Relaxed surfaces of Ta5Sn6Ni6 (Cm)

Miller indices refer to the conventional cell with roughly a = 7.3 Å, b = 12.6 Å, c = 7.2 Å, beta = 109.5°. A slab's termination, or an adsorbate's site, needn't be the most stable one. Unless it was free, the lattice is the bulk crystal's, which may come from another functional.

A (001) slab with O added as an adsorbate (Ni12OSn12Ta10), relaxed in RPBE with the first 26 atoms held:
35
Lattice="7.3641 0 0 3.6821 6.3815 0 0 0 27.0903" pbc="T T F"
Sn 1.227 2.126 6.299
Sn 4.909 4.256 6.299
Sn 4.908 0 6.383
Ni 7.36 0 7.248
Ni 3.682 2.128 7.213
Ni 7.364 4.254 7.213
Ta 2.407 0 8.004
Ta 6.161 2.157 8.004
Ta 2.479 4.224 8.004
Sn 3.777 1.966 9.802
Sn 7.459 4.416 9.802
Sn 7.156 0 9.878
Ni 2.278 0 10.542
Ni 6.225 2.297 10.551
Ni 2.543 4.084 10.551
Ta 1.227 2.12 11.456
Ta 4.909 4.262 11.456
Sn 2.564 0 13.137
Sn 6.083 2.038 13.134
Sn 9.765 4.343 13.134
Ni 1.231 2.122 14.071
Ni 4.913 4.259 14.071
Ni 4.907 0 14.256
Ta 7.343 0 14.947
Ta 3.697 2.146 14.949
Ta 7.379 4.236 14.949
Sn 1.36 1.963 16.772
Sn 4.988 4.452 16.771
Sn 8.36 6.35 16.849
Ni 7.16 0.064 17.431
Ni 3.84 2.288 17.436
Ni 7.412 4.034 17.434
Ta 6.136 2.126 18.291
Ta 2.456 4.255 18.423
O 9.827 4.273 20.167

A (001) slab with O added as an adsorbate (Ni12OSn12Ta10), relaxed in RPBE with the first 26 atoms held:
35
Lattice="7.3641 0 0 3.6821 6.3815 0 0 0 27.0903" pbc="T T F"
Sn 1.227 2.126 6.299
Sn 4.909 4.256 6.299
Sn 4.908 0 6.383
Ni 7.36 0 7.248
Ni 3.682 2.128 7.213
Ni 7.364 4.254 7.213
Ta 2.407 0 8.004
Ta 6.161 2.157 8.004
Ta 2.479 4.224 8.004
Sn 3.777 1.966 9.802
Sn 7.459 4.416 9.802
Sn 7.156 0 9.878
Ni 2.278 0 10.542
Ni 6.225 2.297 10.551
Ni 2.543 4.084 10.551
Ta 1.227 2.12 11.456
Ta 4.909 4.262 11.456
Sn 2.564 0 13.137
Sn 6.083 2.038 13.134
Sn 9.765 4.343 13.134
Ni 1.231 2.122 14.071
Ni 4.913 4.259 14.071
Ni 4.907 0 14.256
Ta 7.343 0 14.947
Ta 3.697 2.146 14.949
Ta 7.379 4.236 14.949
Sn 4.68 0.051 16.849
Sn 1.351 1.899 16.753
Sn 4.999 4.434 16.751
Ni 7.494 4.091 17.366
Ni 3.76 2.377 17.487
Ni 10.828 6.339 17.477
Ta 6.243 2.189 18.343
Ta 9.812 4.254 18.304
O 7.237 3.233 19.469
